Relaxed structures from a DFT study of HfO2 (P21/c); baddeleyite structure, axes a < b < c, β = 100°, in compression along [100]

They can include metastable forms, forms that only their symmetry keeps from distorting, and reference structures, such as a clean host or a free molecule. Many lattices were held, and may come from another functional.

The crystal (HfO2), relaxed in r2SCAN with its compressive strain held at 0.8% and its other strains free:
{"group": "P2_1/c", "cell": {"a": 5.068, "b": 5.196, "c": 5.281, "beta": 99.2}, "sites": [["Hf", "4e", 0.2771, 0.042, 0.2084], ["O", "4e", 0.073, 0.1611, 0.8403], ["O", "4e", 0.4464, 0.7413, 0.9797]]}

The crystal (HfO2), relaxed in r2SCAN with its compressive strain held at 2% and its other strains free:
{"group": "P2_1/c", "cell": {"a": 5.006, "b": 5.221, "c": 5.278, "beta": 98.75}, "sites": [["Hf", "4e", 0.222, 0.5422, 0.7909], ["O", "4e", 0.0558, 0.24, 0.0195], ["O", "4e", 0.4235, 0.6558, 0.1634]]}

The crystal (HfO2), relaxed in r2SCAN with its compressive strain held at 4% and its other strains free:
{"group": "P2_1/c", "cell": {"a": 4.904, "b": 5.26, "c": 5.276, "beta": 98.01}, "sites": [["Hf", "4e", 0.2797, 0.0426, 0.2106], ["O", "4e", 0.0825, 0.1478, 0.8309], ["O", "4e", 0.4403, 0.7378, 0.9817]]}

The crystal (HfO2), relaxed in r2SCAN with its compressive strain held at 6% and its other strains free:
{"group": "P2_1/c", "cell": {"a": 4.802, "b": 5.298, "c": 5.278, "beta": 97.33}, "sites": [["Hf", "4e", 0.2816, 0.043, 0.2122], ["O", "4e", 0.0889, 0.1402, 0.8254], ["O", "4e", 0.4362, 0.7356, 0.983]]}

The crystal (HfO2), relaxed in r2SCAN with its compressive strain held at 8% and its other strains free:
{"group": "P2_1/c", "cell": {"a": 4.7, "b": 5.334, "c": 5.287, "beta": 96.7}, "sites": [["Hf", "4e", 0.2838, 0.0434, 0.2139], ["O", "4e", 0.0954, 0.1337, 0.8208], ["O", "4e", 0.4318, 0.7334, 0.9843]]}

The crystal (HfO2), relaxed in r2SCAN with its compressive strain held at 10% and its other strains free:
{"group": "P2_1/c", "cell": {"a": 4.598, "b": 5.369, "c": 5.306, "beta": 96.13}, "sites": [["Hf", "4e", 0.2134, 0.5438, 0.2845], ["O", "4e", 0.0731, 0.2312, 0.5145], ["O", "4e", 0.3973, 0.6274, 0.6834]]}

The crystal (HfO2), relaxed in r2SCAN with its compressive strain held at 14% and its other strains free:
{"group": "P2_1/c", "cell": {"a": 4.393, "b": 5.433, "c": 5.373, "beta": 95.19}, "sites": [["Hf", "4e", 0.2057, 0.544, 0.2815], ["O", "4e", 0.0847, 0.2267, 0.5124], ["O", "4e", 0.3812, 0.6165, 0.6897]]}

The crystal (HfO2), relaxed in r2SCAN with its compressive strain held at 12% and its other strains free:
{"group": "P2_1/c", "cell": {"a": 4.496, "b": 5.401, "c": 5.336, "beta": 95.64}, "sites": [["Hf", "4e", 0.2901, 0.044, 0.2171], ["O", "4e", 0.1103, 0.122, 0.8133], ["O", "4e", 0.4214, 0.729, 0.9866]]}

The crystal (HfO2), relaxed in PBEsol with its compressive strain held at 0.8% and its other strains free:
{"group": "P2_1/c", "cell": {"a": 5.055, "b": 5.194, "c": 5.264, "beta": 99.32}, "sites": [["Hf", "4e", 0.2221, 0.543, 0.2916], ["O", "4e", 0.0543, 0.2409, 0.5191], ["O", "4e", 0.4262, 0.6586, 0.6618]]}

The crystal (HfO2), relaxed in PBEsol with its compressive strain held at 2% and its other strains free:
{"group": "P2_1/c", "cell": {"a": 4.994, "b": 5.218, "c": 5.262, "beta": 98.86}, "sites": [["Hf", "4e", 0.2212, 0.5431, 0.2909], ["O", "4e", 0.0566, 0.2396, 0.5185], ["O", "4e", 0.4227, 0.6536, 0.6651]]}

The crystal (HfO2), relaxed in PBEsol with its compressive strain held at 4% and its other strains free:
{"group": "P2_1/c", "cell": {"a": 4.892, "b": 5.257, "c": 5.261, "beta": 98.12}, "sites": [["Hf", "4e", 0.2195, 0.5434, 0.2894], ["O", "4e", 0.0607, 0.2374, 0.5175], ["O", "4e", 0.4166, 0.6459, 0.6704]]}

The crystal (HfO2), relaxed in PBEsol with its compressive strain held at 6% and its other strains free:
{"group": "P2_1/c", "cell": {"a": 4.79, "b": 5.294, "c": 5.265, "beta": 97.42}, "sites": [["Hf", "4e", 0.2176, 0.5437, 0.2879], ["O", "4e", 0.0651, 0.2352, 0.5163], ["O", "4e", 0.4102, 0.6389, 0.6751]]}

The crystal (HfO2), relaxed in PBEsol with its compressive strain held at 8% and its other strains free:
{"group": "P2_1/c", "cell": {"a": 4.689, "b": 5.33, "c": 5.275, "beta": 96.77}, "sites": [["Hf", "4e", 0.2152, 0.544, 0.2863], ["O", "4e", 0.0697, 0.233, 0.5151], ["O", "4e", 0.4032, 0.6321, 0.6797]]}

The crystal (HfO2), relaxed in PBEsol with its compressive strain held at 10% and its other strains free:
{"group": "P2_1/c", "cell": {"a": 4.587, "b": 5.363, "c": 5.294, "beta": 96.2}, "sites": [["Hf", "4e", 0.2124, 0.5443, 0.2848], ["O", "4e", 0.0749, 0.2307, 0.5139], ["O", "4e", 0.3958, 0.6261, 0.6835]]}

The crystal (HfO2), relaxed in PBEsol with its compressive strain held at 14% and its other strains free:
{"group": "P2_1/c", "cell": {"a": 4.383, "b": 5.428, "c": 5.359, "beta": 95.26}, "sites": [["Hf", "4e", 0.2047, 0.5443, 0.2821], ["O", "4e", 0.0869, 0.226, 0.5115], ["O", "4e", 0.379, 0.6152, 0.6895]]}

The crystal (HfO2), relaxed in PBEsol with its compressive strain held at 13% and its other strains free:
{"group": "P2_1/c", "cell": {"a": 4.434, "b": 5.412, "c": 5.339, "beta": 95.47}, "sites": [["Hf", "4e", 0.2932, 0.0443, 0.2173], ["O", "4e", 0.1166, 0.1177, 0.8118], ["O", "4e", 0.4163, 0.7272, 0.9879]]}

The crystal (HfO2), relaxed in PBEsol with its compressive strain held at 12% and its other strains free:
{"group": "P2_1/c", "cell": {"a": 4.485, "b": 5.396, "c": 5.322, "beta": 95.69}, "sites": [["Hf", "4e", 0.2088, 0.5443, 0.2833], ["O", "4e", 0.0806, 0.2284, 0.5127], ["O", "4e", 0.3878, 0.6205, 0.6867]]}

The crystal (HfO2), relaxed in RPBE with its compressive strain held at 0.8% and its other strains free:
{"group": "P2_1/c", "cell": {"a": 5.158, "b": 5.252, "c": 5.398, "beta": 99.44}, "sites": [["Hf", "4e", 0.2244, 0.5436, 0.2913], ["O", "4e", 0.0508, 0.2424, 0.5253], ["O", "4e", 0.4333, 0.6727, 0.6495]]}

The crystal (HfO2), relaxed in RPBE with its compressive strain held at 2% and its other strains free:
{"group": "P2_1/c", "cell": {"a": 5.095, "b": 5.275, "c": 5.402, "beta": 99.02}, "sites": [["Hf", "4e", 0.2235, 0.5438, 0.2907], ["O", "4e", 0.053, 0.2413, 0.5249], ["O", "4e", 0.4308, 0.6688, 0.652]]}

The crystal (HfO2), relaxed in RPBE with its compressive strain held at 4% and its other strains free:
{"group": "P2_1/c", "cell": {"a": 4.991, "b": 5.315, "c": 5.405, "beta": 98.35}, "sites": [["Hf", "4e", 0.2217, 0.5443, 0.2896], ["O", "4e", 0.0569, 0.2391, 0.5235], ["O", "4e", 0.4257, 0.6611, 0.6575]]}

The crystal (HfO2), relaxed in RPBE with its compressive strain held at 6% and its other strains free:
{"group": "P2_1/c", "cell": {"a": 4.887, "b": 5.356, "c": 5.408, "beta": 97.7}, "sites": [["Hf", "4e", 0.2196, 0.5447, 0.7882], ["O", "4e", 0.0611, 0.2367, 0.022], ["O", "4e", 0.4192, 0.6525, 0.1637]]}

The crystal (HfO2), relaxed in RPBE with its compressive strain held at 8% and its other strains free:
{"group": "P2_1/c", "cell": {"a": 4.783, "b": 5.394, "c": 5.416, "beta": 97.07}, "sites": [["Hf", "4e", 0.2174, 0.5451, 0.2868], ["O", "4e", 0.0655, 0.2342, 0.5206], ["O", "4e", 0.4124, 0.6446, 0.6694]]}

The crystal (HfO2), relaxed in RPBE with its compressive strain held at 10% and its other strains free:
{"group": "P2_1/c", "cell": {"a": 4.679, "b": 5.432, "c": 5.427, "beta": 96.49}, "sites": [["Hf", "4e", 0.2147, 0.5456, 0.7852], ["O", "4e", 0.0703, 0.2317, 0.0187], ["O", "4e", 0.4046, 0.6362, 0.1755]]}

The crystal (HfO2), relaxed in RPBE with its compressive strain held at 14% and its other strains free:
{"group": "P2_1/c", "cell": {"a": 4.471, "b": 5.499, "c": 5.482, "beta": 95.47}, "sites": [["Hf", "4e", 0.2073, 0.5456, 0.282], ["O", "4e", 0.0811, 0.2269, 0.5151], ["O", "4e", 0.3879, 0.6225, 0.6848]]}

The crystal (HfO2), relaxed in RPBE with its compressive strain held at 16% and its other strains free:
{"group": "P2_1/c", "cell": {"a": 4.367, "b": 5.532, "c": 5.524, "beta": 95.0}, "sites": [["Hf", "4e", 0.2025, 0.5451, 0.7802], ["O", "4e", 0.0875, 0.2245, 0.0139], ["O", "4e", 0.3781, 0.6159, 0.1888]]}

The crystal (HfO2), relaxed in RPBE with its compressive strain held at 12% and its other strains free:
{"group": "P2_1/c", "cell": {"a": 4.575, "b": 5.466, "c": 5.449, "beta": 95.96}, "sites": [["Hf", "4e", 0.2113, 0.5457, 0.2836], ["O", "4e", 0.0755, 0.2292, 0.5169], ["O", "4e", 0.3966, 0.629, 0.6805]]}
